Relaxed point defects in MgP2 (Pna21)

Each is one defect in a periodic cell, named by the atoms that it adds and removes. Nearby atoms may have rearranged, and its site needn't be the most stable one. Unless it was free, the lattice is the bulk crystal's, which may come from another functional.

Hf in place of one P atom (HfMg16P31, charge +1), loosely relaxed in r2SCAN:
48
Lattice="0 10.7454 0 -9.8448 5.3727 0 0 5.3727 10.4855" pbc="T T T"
Mg -8.491 11.085 0.045
Mg -8.333 6.099 0.061
P -4.907 4.088 0.692
P -4.804 9.469 0.701
P -9.678 14.685 0.669
P -3.485 5.41 1.655
P -3.672 11.008 1.72
P -8.567 13.123 1.65
Hf -0.702 4.06 1.915
P -8.474 8.002 1.853
Mg -1.439 10.051 2.536
Mg -6.354 13.943 2.585
Mg -6.174 8.594 2.663
P -0.027 6.411 2.842
P -0.052 12.246 3.173
P -4.688 6.515 3.279
P -4.91 11.964 3.304
Mg -2.495 5.291 4.209
P -1.164 7.975 4.212
P -1.209 2.948 4.334
P -6.009 15.875 4.314
P -6.14 10.534 4.37
Mg -8.501 11.287 5.066
Mg -8.408 16.621 5.095
Mg -3.45 12.774 5.199
Mg -3.505 7.768 5.294
P -9.838 14.486 5.75
P -9.817 9.254 5.915
P -4.72 14.954 5.871
P -4.998 9.604 6.022
P -8.65 18.46 6.94
P -3.677 5.749 7.005
P -3.704 11.013 7.029
P -8.678 13.118 7.024
Mg -1.43 10.138 7.786
Mg -6.318 13.93 7.763
Mg -1.375 4.946 7.884
Mg -6.458 8.622 7.908
P -0.02 12.173 8.547
P -4.877 11.99 8.625
P -5.012 17.327 8.599
P -0.06 7.028 8.755
P -1.102 13.745 9.576
P -6.107 15.747 9.612
P -6.111 10.537 9.665
P -1.177 8.655 9.849
Mg -3.426 7.542 10.385
Mg -3.315 12.84 10.461

Hf in place of one P atom (HfMg16P31, charge +3), loosely relaxed in r2SCAN:
48
Lattice="0 10.7454 0 -9.8448 5.3727 0 0 5.3727 10.4855" pbc="T T T"
Mg -8.33 6.014 0.118
P -4.876 4.032 0.669
P -4.773 9.483 0.688
P -9.622 14.497 0.716
P -8.636 12.791 1.642
P -3.498 5.382 1.664
P -3.593 11.01 1.672
P -8.55 7.992 1.933
Hf -0.774 4.049 2.021
Mg -1.452 9.93 2.494
Mg -6.365 13.798 2.501
Mg -6.171 8.627 2.637
P -0.302 12.436 3.148
P -4.762 6.48 3.237
P -0.094 6.457 3.175
P -4.79 11.973 3.284
P -6.101 15.815 4.229
Mg -2.76 5.178 4.3
P -1.248 7.979 4.275
P -6.089 10.577 4.314
P -1.203 3.085 4.575
Mg -8.444 16.615 5.079
Mg -8.344 11.344 5.214
Mg -3.623 7.732 5.289
Mg -3.467 12.77 5.282
P -0.016 9.102 5.774
P -4.838 14.916 5.839
P -9.688 9.343 6.025
P -5.039 9.611 6.002
P -3.697 5.678 6.938
P -8.605 18.45 6.922
P -3.752 10.984 7.055
P -8.713 13.162 7.113
Mg -1.477 10.156 7.734
Mg -6.324 13.93 7.79
Mg -1.377 4.983 7.929
Mg -6.426 8.61 7.917
P -0.088 12.205 8.429
P -4.916 11.974 8.636
P -4.921 17.339 8.563
P -0.077 7.116 8.867
P -1.095 13.74 9.579
P -6.032 15.781 9.58
P -6.11 10.504 9.695
P -0.998 8.887 9.912
Mg -8.48 16.409 10.158
Mg -3.304 7.574 10.338
Mg -3.33 12.825 10.435

Hf in place of one P atom (HfMg16P31, atomic moments summing to 0.5 μB), loosely relaxed in r2SCAN:
48
Lattice="0 10.7454 0 -9.8448 5.3727 0 0 5.3727 10.4855" pbc="T T T"
Mg -8.297 5.92 0.015
Mg -3.416 7.436 0.048
Mg -8.48 11.695 0.338
P -0.002 9.394 0.718
P -4.88 4.152 0.769
P -4.862 9.426 0.826
P -8.424 7.837 1.718
P -3.541 5.519 1.773
P -3.783 11.029 1.792
Mg -0.94 4.664 1.967
P -8.638 13.5 2.009
Mg -1.474 10.276 2.624
Mg -6.208 8.431 2.72
Mg -6.284 14.054 2.703
P -0.065 6.917 3.326
P -9.807 17.665 3.256
P -4.674 6.512 3.431
P -5.035 11.924 3.396
P -1.205 3.081 4.179
P -1.232 8.383 4.467
P -6.162 10.403 4.457
P -6.006 15.897 4.458
Mg -3.43 12.944 5.136
Mg -8.352 16.711 5.146
Mg -8.457 11.304 5.232
Mg -3.419 7.46 5.432
P -0.096 3.94 5.927
P -4.864 9.517 6.033
P -9.807 14.719 5.988
P -4.884 14.871 6.049
P -8.689 18.571 6.924
P -3.721 11.089 6.972
P -8.765 13.208 7.18
P -3.879 16.354 7.292
Mg -6.44 8.59 7.837
Mg -1.507 10.275 7.822
Mg -6.35 13.865 7.861
Mg -1.54 15.475 7.926
P -4.913 11.955 8.628
P -9.756 17.541 8.61
P -0.206 6.874 8.715
P -5.324 17.193 8.742
P -1.485 8.458 9.612
P -6.084 10.442 9.621
P -1.138 13.621 9.691
P -6.399 15.566 9.874
Hf -8.874 14.343 10.003
Mg -3.672 7.46 10.435

Hf in place of one P atom (HfMg16P31, charge +2, atomic moments summing to 0.5 μB), loosely relaxed in r2SCAN:
48
Lattice="0 10.7454 0 -9.8448 5.3727 0 0 5.3727 10.4855" pbc="T T T"
Mg -8.337 6.048 0.086
P -4.908 4.067 0.691
P -4.799 9.471 0.694
P -9.65 14.59 0.705
P -3.512 5.411 1.664
P -3.648 11.007 1.696
P -8.604 12.958 1.663
P -8.505 7.969 1.9
Hf -0.716 4.049 1.951
Mg -1.446 10.024 2.513
Mg -6.374 13.875 2.553
Mg -6.183 8.62 2.655
P -0.082 6.474 3.064
P -0.153 12.316 3.191
P -4.746 6.507 3.264
P -4.856 11.972 3.295
Mg -2.71 5.16 4.236
P -1.22 7.997 4.244
P -6.068 15.846 4.278
P -6.111 10.555 4.352
P -1.196 3.013 4.458
Mg -8.437 16.622 5.094
Mg -8.419 11.307 5.162
Mg -3.451 12.752 5.239
Mg -3.562 7.733 5.291
P -9.84 14.471 5.766
P -4.777 14.927 5.847
P -9.751 9.293 5.987
P -5.01 9.599 6.011
P -8.63 18.45 6.946
P -3.691 5.705 6.973
P -3.722 10.991 7.044
P -8.698 13.132 7.082
Mg -1.451 10.138 7.759
Mg -6.323 13.918 7.774
Mg -1.383 4.957 7.913
Mg -6.442 8.615 7.91
P -0.059 12.182 8.504
P -4.894 11.975 8.629
P -4.97 17.332 8.579
P -0.08 7.06 8.813
P -1.101 13.742 9.589
P -6.071 15.759 9.589
P -6.117 10.519 9.676
P -1.119 8.751 9.879
Mg -3.383 7.562 10.373
Mg -3.328 12.836 10.449
Mg -8.479 16.442 10.35

Hf in place of one P atom (HfMg16P31, charge -2, atomic moments summing to 0.4 μB), loosely relaxed in r2SCAN:
48
Lattice="0 10.7454 0 -9.8448 5.3727 0 0 5.3727 10.4855" pbc="T T T"
Mg -3.244 2.216 0.018
Mg -3.143 7.278 0.148
Mg -8.49 11.119 0.165
P -1.213 4.985 0.484
P -9.677 14.689 0.698
P -4.744 9.442 0.798
P -4.845 4.14 0.884
Hf -9.841 8.408 1.326
P -3.633 11.024 1.804
P -8.671 13.139 1.841
P -3.955 5.757 2.068
Mg -6.765 8.61 2.363
Mg -1.289 10.278 2.581
Mg -6.381 13.912 2.69
Mg -1.744 5.048 2.912
P -9.408 6.794 3.187
P -0.165 6.962 3.425
P -4.907 11.932 3.393
P -5.348 6.629 3.499
P -1.077 2.771 4.133
P -6.108 10.426 4.363
P -1.251 8.478 4.503
P -6.182 15.681 4.596
Mg -8.387 11.266 5.108
Mg -3.604 7.585 5.204
Mg -3.349 12.787 5.241
Mg -8.414 16.574 5.35
P -0.003 3.845 5.769
P -4.703 14.875 6.046
P -4.93 9.551 6.061
P 0 9.28 6.173
P -8.434 13.151 6.848
P -8.631 18.561 6.946
P -3.679 5.751 7.07
P -3.606 10.934 7.11
Mg -1.413 4.761 7.723
Mg -6.405 8.62 7.942
Mg -6.218 13.934 7.932
P -9.415 11.746 8.243
Mg -1.358 9.975 8.307
P -9.799 17.601 8.564
P -4.775 11.938 8.727
P -4.937 17.366 8.711
P -0.836 7.668 9.51
P -1.087 13.773 9.602
P -6.06 15.804 9.744
P -6.011 10.462 9.755
Mg -8.265 11.408 10.472

W in place of one P atom (Mg16P31W, charge +1), loosely relaxed in r2SCAN:
48
Lattice="0 10.7454 0 -9.8448 5.3727 0 0 5.3727 10.4855" pbc="T T T"
Mg -3.368 7.525 0.026
Mg -8.338 11.184 0.03
Mg -3.511 2.09 0.065
P -0.85 4.465 0.121
Mg -8.354 6.075 0.209
P -9.676 14.622 0.738
P -4.85 4.18 0.767
P -4.839 9.483 0.795
W -9.607 8.429 1.712
P -3.682 10.986 1.848
P -8.621 13.064 1.807
P -3.825 5.744 1.868
Mg -6.639 8.607 2.497
Mg -1.372 10.131 2.589
Mg -6.343 13.913 2.613
Mg -1.643 4.958 2.715
P -9.409 17.438 3.225
P -5.152 6.629 3.378
P -0.049 6.833 3.41
P -4.935 11.931 3.399
P -0.978 2.783 4.124
P -6.136 10.452 4.416
P -6.104 15.739 4.445
P -1.214 8.333 4.456
Mg -3.555 7.549 5.202
Mg -3.373 12.861 5.182
Mg -8.361 11.316 5.273
Mg -8.297 16.522 5.392
P -9.79 9.211 5.813
P -4.902 9.537 6.025
P -4.752 14.887 5.978
P -0.026 9.262 6.094
P -8.564 18.553 6.941
P -3.678 5.703 7.033
P -3.713 11.028 7.055
P -8.606 13.177 7.099
Mg -1.433 15.48 7.762
Mg -6.365 8.656 7.928
Mg -6.272 13.975 7.861
Mg -1.452 10.325 7.956
P -9.75 12.024 8.556
P -4.948 17.345 8.622
P -9.758 17.636 8.56
P -4.896 11.996 8.66
P -1.092 13.727 9.637
P -6.11 10.534 9.73
P -6.058 15.808 9.678
P -0.919 7.668 10.251

W in place of one P atom (Mg16P31W, charge -1), loosely relaxed in r2SCAN:
48
Lattice="0 10.7454 0 -9.8448 5.3727 0 0 5.3727 10.4855" pbc="T T T"
Mg -3.489 7.557 0.037
Mg -8.371 5.881 0.086
Mg -8.618 10.775 0.171
Mg -3.546 2.263 0.251
P -9.68 14.485 0.746
P -5.031 4.272 0.821
P -4.88 9.529 0.847
W -0.382 2.974 0.893
P -8.159 7.719 1.821
P -8.585 12.951 1.844
Mg -1.405 5.257 1.92
P -3.843 5.743 1.85
P -3.731 11.03 1.896
Mg -1.401 10.077 2.514
Mg -6.396 13.977 2.742
P -1.502 2.829 2.909
Mg -6.155 8.715 2.889
P -9.737 17.431 3.024
P -0.086 6.789 3.415
P -4.871 12.057 3.543
P -4.872 6.654 3.562
P -1.16 8.36 4.458
P -6.072 15.898 4.54
P -6.152 10.62 4.574
Mg -3.01 13.256 5.188
Mg -8.385 16.761 5.213
Mg -3.392 7.558 5.429
Mg -8.699 11.032 5.384
P -0.433 3.709 6.007
P -9.673 14.605 5.978
P -4.837 9.627 6.068
P -4.793 14.963 6.107
P -3.68 11.209 6.964
P -8.752 18.58 6.982
P -8.701 13.037 7.166
P -3.75 16.491 7.264
Mg -1.423 10.39 7.618
Mg -6.433 8.615 7.868
Mg -6.381 13.972 7.894
Mg -1.47 15.523 8.028
P -4.909 12.037 8.624
P -9.756 17.491 8.64
P -0.197 6.922 8.835
P -5.081 17.377 8.812
P -1.531 8.586 9.406
P -6.129 10.536 9.587
P -1.122 13.54 9.736
P -6.199 15.782 9.774

W in place of one P atom (Mg16P31W, charge -3), loosely relaxed in r2SCAN:
48
Lattice="0 10.7454 0 -9.8448 5.3727 0 0 5.3727 10.4855" pbc="T T T"
Mg -3.404 2.099 0.005
Mg -8.243 6.033 0.237
P -9.699 14.654 0.626
P -4.993 4.052 0.729
P -4.858 9.446 0.686
W -9.472 8.236 1.243
P -3.741 5.532 1.711
P -8.732 13.073 1.698
P -3.807 10.991 1.78
P -8.448 9.983 2.18
Mg -6.585 8.254 2.267
Mg -1.349 10.469 2.323
Mg -1.446 4.64 2.541
Mg -6.46 13.828 2.621
P -0.322 6.92 3.248
P -9.794 17.744 3.245
P -4.985 6.482 3.283
P -5.064 11.795 3.408
P -1.29 8.553 4.275
P -6.143 10.187 4.377
P -6.116 15.744 4.4
P -1.314 13.652 4.498
Mg -8.465 11.176 4.87
Mg -3.458 7.487 5.124
Mg -8.461 16.609 5.099
Mg -3.538 12.772 5.27
P -9.827 9.258 5.933
P -9.786 14.553 5.945
P -4.865 9.412 6.019
P -4.836 14.872 6.01
P -8.742 12.816 6.82
P -8.621 18.477 6.912
P -3.614 5.648 6.997
P -3.693 10.906 7.059
Mg -6.533 13.786 7.712
Mg -6.386 8.51 7.837
Mg -1.334 10.154 7.845
Mg -1.009 5.336 7.862
P -0.001 12.227 8.538
P -4.944 11.9 8.605
P -4.915 17.278 8.579
P -1.12 13.816 9.502
P -6.09 15.728 9.533
P -6.17 10.416 9.604
P -0.896 6.761 10.087
P -1.304 8.997 10.146
Mg -3.361 12.866 10.415
Mg -8.396 16.516 10.405

W in place of one P atom (Mg16P31W, charge -2, atomic moments summing to 0.8 μB), loosely relaxed in r2SCAN:
48
Lattice="0 10.7454 0 -9.8448 5.3727 0 0 5.3727 10.4855" pbc="T T T"
Mg -3.494 2.143 0.027
P -9.766 14.667 0.634
P -5.069 4.103 0.745
P -4.818 9.481 0.693
W -9.644 8.067 1.267
P -3.777 5.558 1.703
P -8.694 13.158 1.716
P -3.805 11.042 1.805
P -8.462 9.839 1.948
Mg -6.429 8.425 2.435
Mg -1.448 10.288 2.442
Mg -1.456 4.712 2.453
Mg -6.462 13.914 2.679
P -0.208 6.863 3.225
P -4.969 6.513 3.309
P -0.039 12.241 3.293
P -5.086 11.841 3.409
P -1.233 8.421 4.323
P -6.112 10.224 4.406
P -1.316 13.684 4.405
P -6.086 15.785 4.447
Mg -8.418 11.166 4.926
Mg -8.444 16.539 5.147
Mg -3.442 7.476 5.163
Mg -3.537 12.81 5.246
P -9.827 9.242 5.884
P -4.813 9.448 6.016
P -9.765 14.484 5.983
P -4.796 14.906 6.029
P -8.678 12.793 6.879
P -8.62 18.47 6.883
P -3.592 5.672 7.027
P -3.658 10.955 7.055
Mg -6.485 13.804 7.695
Mg -6.372 8.537 7.8
Mg -1.061 5.269 7.853
Mg -1.321 10.117 7.873
P -9.805 17.573 8.541
P -4.93 11.927 8.603
P -4.918 17.298 8.576
P -1.123 13.767 9.485
P -6.058 15.739 9.541
P -6.184 10.45 9.571
P -1.006 6.719 10.02
P -1.441 8.918 10.132
Mg -3.362 12.867 10.419
Mg -8.232 16.726 10.42
Mg -8.365 11.372 10.465

W in place of one P atom (Mg16P31W, atomic moments summing to 0.8 μB), loosely relaxed in r2SCAN:
48
Lattice="0 10.7454 0 -9.8448 5.3727 0 0 5.3727 10.4855" pbc="T T T"
Mg -3.48 7.569 0.029
Mg -8.383 11.489 0.033
Mg -3.201 1.871 0.198
P -5.157 9.388 0.744
P -4.572 4.042 0.804
P -0.037 9.701 0.77
P -9.52 9.384 0.927
W -0.077 1.511 1.041
P -8.669 13.471 1.745
P -3.675 5.715 1.853
P -3.911 10.77 1.868
Mg -7.019 8.331 2.337
Mg -1.342 4.96 2.634
Mg -6.317 13.994 2.57
Mg -1.579 10.226 2.783
P -5.126 6.615 3.283
P -5.134 11.844 3.344
P -9.831 12.419 3.332
P -9.789 17.625 3.382
P -6.305 10.323 4.348
P -1.169 3.068 4.393
P -6.157 15.807 4.411
P -1.176 8.401 4.543
Mg -3.542 7.528 5.118
Mg -3.496 12.889 5.114
Mg -8.414 11.359 5.241
Mg -8.42 16.625 5.319
P -4.973 9.469 5.912
P -9.788 9.307 5.999
P -4.837 14.916 5.962
P -9.787 14.656 6.165
P -3.731 10.977 6.868
P -3.666 5.694 6.966
P -8.57 13.131 7.131
P -8.707 18.517 7.11
Mg -1.427 4.908 7.829
Mg -6.312 8.447 7.823
Mg -1.511 10.265 7.934
Mg -6.279 13.962 7.867
P -4.826 11.884 8.57
P -0.177 12.35 8.721
P -4.79 17.321 8.683
P -9.766 12.152 8.759
P -5.765 10.232 9.606
P -6.154 15.896 9.598
P -1.258 13.957 9.715
P -0.96 8.403 9.849
Mg -7.845 11.152 10.394

W in place of one P atom (Mg16P31W, charge +2, atomic moments summing to 0.8 μB), loosely relaxed in r2SCAN:
48
Lattice="0 10.7454 0 -9.8448 5.3727 0 0 5.3727 10.4855" pbc="T T T"
Mg -8.633 11.066 0.064
P -4.928 4.21 0.693
P -4.886 9.56 0.726
P -9.789 14.594 0.734
W -0.4 2.949 1.515
P -3.761 5.724 1.694
P -3.737 11.076 1.771
P -8.665 13.063 1.778
P -8.221 7.42 2.025
Mg -1.392 5.329 2.393
Mg -1.542 10.044 2.545
Mg -6.404 13.978 2.557
Mg -6.105 8.699 2.756
P -9.8 17.312 3.345
P -4.836 6.573 3.397
P -4.956 12.025 3.354
P -9.836 12.337 3.512
P -1.073 2.904 4.03
P -6.061 15.831 4.373
P -1.181 8.44 4.526
P -6.111 10.557 4.457
Mg -3.413 12.953 5.144
Mg -3.431 7.538 5.336
Mg -8.374 11.311 5.316
Mg -8.243 16.612 5.361
P -0.036 3.916 5.813
P -4.854 9.578 5.984
P -4.856 14.906 5.979
P -9.763 14.683 6.1
P -8.702 18.588 6.932
P -3.698 11.1 6.983
P -3.805 16.43 7.109
P -8.704 13.117 7.171
Mg -6.413 8.651 7.811
Mg -1.502 10.293 7.844
Mg -1.526 15.565 7.822
Mg -6.384 13.996 7.857
P -4.947 12.027 8.55
P -0.048 12.242 8.544
P -5.111 17.351 8.639
P -0.131 6.885 8.742
P -6.114 10.527 9.571
P -1.182 13.719 9.622
P -6.237 15.821 9.706
P -1.168 8.563 9.785
Mg -8.384 11.183 10.426
Mg -3.488 12.97 10.389
Mg -3.553 7.575 10.457

Ti in place of one P atom (Mg16P31Ti, charge -1, atomic moments summing to 1.2 μB), loosely relaxed in r2SCAN:
48
Lattice="0 10.7454 0 -9.8448 5.3727 0 0 5.3727 10.4855" pbc="T T T"
Mg -3.479 2.182 0.065
Mg -8.47 5.996 0.098
P -0.037 9.258 0.606
P -4.973 4.169 0.779
P -9.698 9.203 0.777
P -4.855 9.545 0.86
P -8.748 13.145 1.715
P -3.758 5.674 1.751
P -3.725 11.098 1.907
Mg -1.532 4.867 2.523
P -8.312 6.089 2.639
Mg -1.166 10.559 2.607
Mg -6.606 14.212 2.646
Mg -6.415 8.423 2.696
Ti -9.425 8.073 2.895
P -0.184 6.922 3.311
P -5.129 12.017 3.382
P -4.825 6.559 3.473
P -1.503 13.553 4.281
P -1.206 8.535 4.354
P -6.186 10.425 4.41
P -5.936 15.799 4.574
Mg -8.49 11.266 5.095
Mg -8.235 16.587 5.18
Mg -3.402 7.595 5.303
Mg -3.662 12.843 5.296
P -0.021 3.743 5.672
P -4.941 9.524 6.029
P -9.746 14.678 5.963
P -4.747 14.931 6.184
P -8.665 18.455 6.882
P -8.626 13.109 6.979
P -3.77 11.006 7.086
P -3.647 5.756 7.167
Mg -1.363 4.802 7.734
Mg -1.456 10.17 7.827
Mg -6.452 8.604 7.877
Mg -6.392 13.998 7.917
P -0.024 12.176 8.5
P -0.026 6.824 8.589
P -5.009 11.965 8.654
P -4.984 17.383 8.707
P -1.228 13.67 9.512
P -1.192 8.346 9.637
P -6.211 10.49 9.679
P -6.104 15.843 9.745
Mg -3.478 12.935 10.474
Mg -8.443 16.63 10.48

Ti in place of one P atom (Mg16P31Ti, charge +1, atomic moments summing to 1.4 μB), loosely relaxed in r2SCAN:
48
Lattice="0 10.7454 0 -9.8448 5.3727 0 0 5.3727 10.4855" pbc="T T T"
Mg -3.422 7.446 0.041
Mg -8.165 11.821 0.037
Mg -8.378 6.002 0.112
P -4.939 4.144 0.762
P -9.809 14.714 0.761
P -4.844 9.42 0.875
P -3.586 5.514 1.749
P -8.513 8.123 1.735
P -3.777 11.042 1.811
P -8.632 13.325 1.945
Mg -1.123 4.573 2.224
Mg -1.465 10.275 2.624
Mg -6.319 14.015 2.711
Mg -6.249 8.472 2.759
P -9.775 17.693 3.206
P -0.062 6.815 3.336
P -4.724 6.502 3.396
P -5.021 11.929 3.422
P -1.198 2.985 4.286
P -1.216 8.333 4.422
P -6.028 15.875 4.442
P -6.147 10.414 4.492
Mg -8.351 16.716 5.144
Mg -3.449 12.9 5.195
Mg -8.436 11.29 5.274
Mg -3.437 7.464 5.382
P -0.067 3.923 5.965
P -9.8 14.685 5.951
P -4.879 14.878 6.028
P -4.86 9.508 6.054
P -3.739 11.074 7.024
P -8.682 18.553 6.962
P -8.791 13.199 7.209
P -3.883 16.371 7.249
Mg -1.511 10.24 7.791
Mg -6.349 13.861 7.816
Mg -6.446 8.63 7.861
Mg -1.55 15.505 7.926
P -4.943 11.961 8.65
P -9.821 17.556 8.61
P -5.313 17.184 8.74
P -0.257 6.921 8.759
P -1.45 8.531 9.664
P -6.161 10.493 9.667
P -1.146 13.667 9.703
Ti -8.833 14.285 9.885
P -6.315 15.548 9.869
Mg -3.651 7.489 10.45

Ti in place of one P atom (Mg16P31Ti, charge +3), loosely relaxed in r2SCAN:
48
Lattice="0 10.7454 0 -9.8448 5.3727 0 0 5.3727 10.4855" pbc="T T T"
Mg -3.473 7.541 0.035
Mg -3.526 2.187 0.05
Mg -8.346 11.4 0.067
P -4.901 4.186 0.751
P -9.516 9.119 0.785
P -4.789 9.6 0.782
P -9.842 14.831 0.819
Ti -9.823 6.791 0.937
P -3.679 5.642 1.785
P -8.652 13.298 1.827
P -3.647 11.096 1.866
Mg -1.367 4.841 2.566
Mg -6.366 14.055 2.649
Mg -6.135 8.646 2.703
Mg -1.505 10.218 2.929
P -0.029 6.914 3.345
P -9.696 17.627 3.329
P -4.904 6.571 3.372
P -4.94 12.052 3.399
P -1.104 2.964 4.351
P -6.076 10.532 4.442
P -6.114 15.875 4.439
P -1.138 8.328 4.55
Mg -8.352 11.352 5.213
Mg -3.444 7.526 5.258
Mg -3.443 12.965 5.27
Mg -8.318 16.724 5.345
P -9.806 9.338 5.951
P -4.776 9.598 5.962
P -4.915 14.928 6.022
P -9.711 14.657 6.08
P -3.784 5.711 7.037
P -3.662 11.088 7.064
P -8.572 13.127 7.123
P -8.619 18.717 7.186
Mg -1.601 15.581 7.74
Mg -6.125 8.662 7.859
Mg -1.402 10.285 7.875
Mg -6.335 14.024 7.968
P -0.087 6.813 8.574
P -4.929 12.012 8.62
P -0.042 12.34 8.712
P -4.941 17.357 8.668
Mg -8.521 10.055 9.211
P -6.129 10.614 9.738
P -1.228 13.872 9.681
P -1.098 8.295 9.788
P -6.097 15.893 9.753

Ti in place of one P atom (Mg16P31Ti, atomic moments summing to 0.7 μB), relaxed in r2SCAN:
48
Lattice="0 10.7454 0 -9.8448 5.3727 0 0 5.3727 10.4855" pbc="T T T"
Mg -3.492 2.166 0.063
Mg -8.425 5.91 0.079
P -0.031 9.25 0.629
P -4.993 4.137 0.748
P -9.83 9.31 0.793
P -4.831 9.528 0.852
P -3.805 5.661 1.705
P -8.736 13.149 1.737
P -3.697 11.074 1.902
Mg -1.648 4.919 2.586
P -8.343 6.257 2.617
Mg -1.156 10.538 2.619
Mg -6.539 14.111 2.647
Mg -6.306 8.356 2.699
Ti -9.416 8.247 2.92
P -0.171 6.91 3.325
P -5.098 11.989 3.372
P -4.798 6.508 3.482
P -1.47 13.59 4.32
P -1.193 8.514 4.377
P -6.225 10.425 4.367
P -5.947 15.763 4.553
Mg -8.478 11.323 5.162
Mg -8.231 16.597 5.16
Mg -3.4 7.581 5.304
Mg -3.645 12.816 5.295
P -0.005 3.772 5.71
P -4.986 9.488 5.976
P -9.739 14.691 5.97
P -4.75 14.899 6.165
P -8.67 18.454 6.882
P -3.793 10.943 7.041
P -8.625 13.142 7.023
P -3.663 5.734 7.151
Mg -1.375 4.835 7.77
Mg -1.464 10.189 7.811
Mg -6.453 8.574 7.857
Mg -6.366 13.987 7.924
P -0.044 12.194 8.497
P -0.017 6.861 8.638
P -5.001 11.927 8.614
P -4.987 17.363 8.696
P -1.231 13.69 9.525
P -6.205 10.454 9.637
P -1.196 8.382 9.66
P -6.095 15.829 9.754
Mg -3.48 12.916 10.437
Mg -8.427 16.676 10.461

Ti in place of one P atom (Mg16P31Ti, charge +2, atomic moments summing to 0.8 μB), loosely relaxed in r2SCAN:
48
Lattice="0 10.7454 0 -9.8448 5.3727 0 0 5.3727 10.4855" pbc="T T T"
Mg -3.517 7.566 0.045
Mg -8.352 11.419 0.042
Mg -3.431 2.127 0.08
P -4.859 4.151 0.739
P -9.536 9.245 0.815
P -4.931 9.551 0.815
P -9.803 14.827 0.817
Ti -9.476 6.843 0.952
P -3.691 5.648 1.788
P -8.647 13.284 1.833
P -3.716 11.018 1.865
Mg -1.373 4.863 2.597
Mg -6.449 8.551 2.648
Mg -6.342 14.025 2.637
Mg -1.438 10.332 2.85
P -4.96 6.585 3.345
P -0.061 6.957 3.371
P -4.97 11.995 3.401
P -9.559 17.67 3.395
P -1.079 2.967 4.371
P -6.143 10.483 4.412
P -6.099 15.842 4.439
P -1.15 8.425 4.528
Mg -3.464 7.559 5.192
Mg -8.369 11.367 5.214
Mg -3.416 12.918 5.243
Mg -8.282 16.708 5.389
P -4.854 9.552 5.95
P -9.805 9.355 5.984
P -4.851 14.916 6.002
P -9.727 14.694 6.107
P -3.748 5.732 6.998
P -3.71 11.033 7.04
P -8.568 13.149 7.092
P -8.645 18.712 7.225
Mg -1.574 4.902 7.769
Mg -6.123 8.635 7.894
Mg -1.448 10.25 7.914
Mg -6.315 14.016 7.921
P -0.01 6.834 8.611
P -4.934 11.989 8.612
P -0.111 12.346 8.726
P -4.882 17.355 8.674
Mg -8.542 9.978 9.166
P -1.255 13.91 9.703
P -6.109 15.901 9.693
P -1.051 8.323 9.813
P -6.131 10.595 9.761

Ti in place of one P atom (Mg16P31Ti, charge -2, atomic moments summing to 0.6 μB), loosely relaxed in r2SCAN:
48
Lattice="0 10.7454 0 -9.8448 5.3727 0 0 5.3727 10.4855" pbc="T T T"
Mg -8.4 11.347 0.034
Mg -8.375 5.945 0.194
Mg -3.278 2.145 0.435
P -0.049 9.327 0.712
P -4.899 4.194 0.784
P -5.147 9.392 0.777
P -9.524 9.308 0.987
P -3.801 5.797 1.73
P -8.733 13.217 1.795
P -3.936 10.802 1.883
Mg -1.556 5.011 2.363
Mg -6.657 8.34 2.638
Mg -1.32 10.668 2.633
Mg -6.465 14.064 2.674
P -8.459 6.29 2.78
P -2.181 13.22 2.931
Ti -9.738 8.174 3.236
P -0.176 6.972 3.386
P -5.26 11.823 3.376
P -4.883 6.621 3.462
P -1.189 8.606 4.4
P -6.333 10.287 4.439
P -5.903 15.786 4.555
Mg -3.51 12.828 5.023
Mg -8.572 11.206 5.226
Mg -3.392 7.61 5.269
Mg -8.184 16.616 5.286
P -0.004 3.659 5.742
P -4.958 9.476 6.015
P -9.732 14.715 6.039
P -4.594 14.912 6.098
P -3.745 11.006 6.968
P -8.601 13.137 7.032
P -8.575 18.489 7.025
P -3.545 5.76 7.136
Mg -1.248 4.828 7.728
Mg -6.307 14.008 7.814
Mg -1.442 10.189 7.915
Mg -6.319 8.538 7.954
P -4.957 11.958 8.579
P -0.026 12.23 8.582
P -9.791 12.26 8.718
P -4.78 17.383 8.8
P -1.221 13.75 9.585
P -6.14 15.89 9.602
P -6.137 10.49 9.674
P -1.036 8.434 9.823
Mg -3.53 12.999 10.427
